Relaxed structures: F-43m ZrCoBi(100) on I-42m Cu2CdSiTe4(001)

2 cells of ZrCoBi(100) on 1 of Cu2CdSiTe4(001), with [001] along [100]; the film is strained by −0.8% and −0.8% in the plane and +0.5% along its normal. The learned potential PET-MAD placed the film on the substrate, for up to three pairs of terminations. DFT then relaxed up to 6 Å on each side of the interface, with the rest of the substrate held and the rest of the film rigid, and the same atoms of each slab alone.

The interface (16 Bi, 4 Cd, 16 Co, 8 Cu, 4 Si, 16 Te and 16 Zr atoms), relaxed in r2SCAN+rVV10:
80
Lattice="6.1193 0 0 0 6.1193 0 0 0 60.48" pbc="T T F"
Cu 3.054 0.032 6.898
Te 4.938 1.543 6.905
Te 1.202 4.6 6.902
Cd 3.054 3.055 8.442
Si 6.117 0.001 8.538
Te 1.423 1.406 10.111
Te 4.691 4.713 10.106
Cu 3.06 0 11.46
Cu 0 3.06 11.46
Te 4.465 1.655 12.816
Te 1.655 4.465 12.816
Cd 0 0 14.407
Si 3.06 3.06 14.407
Te 1.655 1.655 15.998
Te 4.465 4.465 15.998
Cu 3.06 0 17.354
Cu 0 3.06 17.354
Te 4.714 1.405 18.71
Te 1.405 4.714 18.71
Si 0 0 20.301
Cd 3.06 3.06 20.301
Te 1.405 1.405 21.892
Te 4.714 4.714 21.892
Cu 3.06 0 23.248
Cu 0 3.06 23.248
Te 4.441 1.684 24.601
Te 1.686 4.426 24.6
Cd 0 6.111 26.033
Si 3.059 3.05 26.285
Te 1.659 1.43 27.8
Te 4.472 4.658 27.799
Cu 0.005 3.043 29.025
Co 3.066 6.103 29.332
Bi 4.625 1.513 30.682
Bi 1.507 4.573 30.681
Zr 1.575 1.505 30.799
Zr 4.557 4.581 30.798
Co 3.066 3.043 32.299
Co 0.007 6.102 32.302
Zr 4.595 1.512 33.824
Zr 1.538 4.573 33.823
Bi 1.534 1.513 33.861
Bi 4.599 4.572 33.861
Co 0.007 3.042 35.387
Co 3.067 6.102 35.387
Zr 1.537 1.512 36.937
Bi 4.596 1.512 36.937
Bi 1.537 4.572 36.937
Zr 4.596 4.572 36.937
Co 3.067 3.042 38.487
Co 0.007 6.102 38.487
Bi 1.537 1.512 40.037
Zr 4.596 1.512 40.037
Zr 1.537 4.572 40.037
Bi 4.596 4.572 40.037
Co 0.007 3.042 41.587
Co 3.067 6.102 41.587
Zr 1.537 1.512 43.137
Bi 4.596 1.512 43.137
Bi 1.537 4.572 43.137
Zr 4.596 4.572 43.137
Co 3.067 3.042 44.687
Co 0.007 6.102 44.687
Bi 1.537 1.512 46.237
Zr 4.596 1.512 46.237
Zr 1.537 4.572 46.237
Bi 4.596 4.572 46.237
Co 0.007 3.042 47.787
Co 3.067 6.102 47.787
Bi 4.589 1.512 49.281
Bi 1.539 4.581 49.28
Zr 1.527 1.52 49.389
Zr 4.599 4.569 49.39
Co 3.063 3.047 50.854
Co 0.005 6.105 50.856
Zr 4.738 1.666 52.26
Zr 1.384 4.427 52.257
Bi 1.68 1.367 52.623
Bi 4.438 4.732 52.627
Co 6.115 3.045 53.628

The strained slab of F-43m ZrCoBi(100) alone (16 Bi, 16 Co and 16 Zr atoms), relaxed in r2SCAN+rVV10:
48
Lattice="6.1193 0 0 0 6.1193 0 0 0 38.4" pbc="T T F"
Co 3.073 6.094 7.175
Bi 4.759 1.663 8.175
Bi 1.385 4.409 8.176
Zr 1.681 1.367 8.489
Zr 4.463 4.705 8.488
Co 3.072 3.035 9.937
Co 0.013 6.096 9.936
Zr 4.588 1.494 11.399
Zr 1.554 4.58 11.399
Bi 1.53 1.518 11.5
Bi 4.612 4.556 11.499
Co 0.011 3.037 12.999
Co 3.071 6.097 12.999
Zr 1.541 1.507 14.549
Bi 4.6 1.507 14.549
Bi 1.541 4.567 14.549
Zr 4.6 4.567 14.549
Co 3.071 3.037 16.1
Co 0.011 6.097 16.1
Bi 1.541 1.507 17.65
Zr 4.6 1.507 17.65
Zr 1.541 4.567 17.65
Bi 4.6 4.567 17.65
Co 0.011 3.037 19.2
Co 3.071 6.097 19.2
Zr 1.541 1.507 20.75
Bi 4.6 1.507 20.75
Bi 1.541 4.567 20.75
Zr 4.6 4.567 20.75
Co 3.071 3.037 22.3
Co 0.011 6.097 22.3
Bi 1.541 1.507 23.85
Zr 4.6 1.507 23.85
Zr 1.541 4.567 23.85
Bi 4.6 4.567 23.85
Co 0.011 3.037 25.4
Co 3.071 6.097 25.4
Bi 4.593 1.507 26.893
Bi 1.543 4.575 26.892
Zr 1.531 1.515 27.002
Zr 4.603 4.564 27.003
Co 3.067 3.042 28.467
Co 0.009 6.1 28.468
Zr 4.742 1.661 29.872
Zr 1.388 4.422 29.87
Bi 1.684 1.362 30.236
Bi 4.442 4.727 30.239
Co -0.001 3.04 31.241
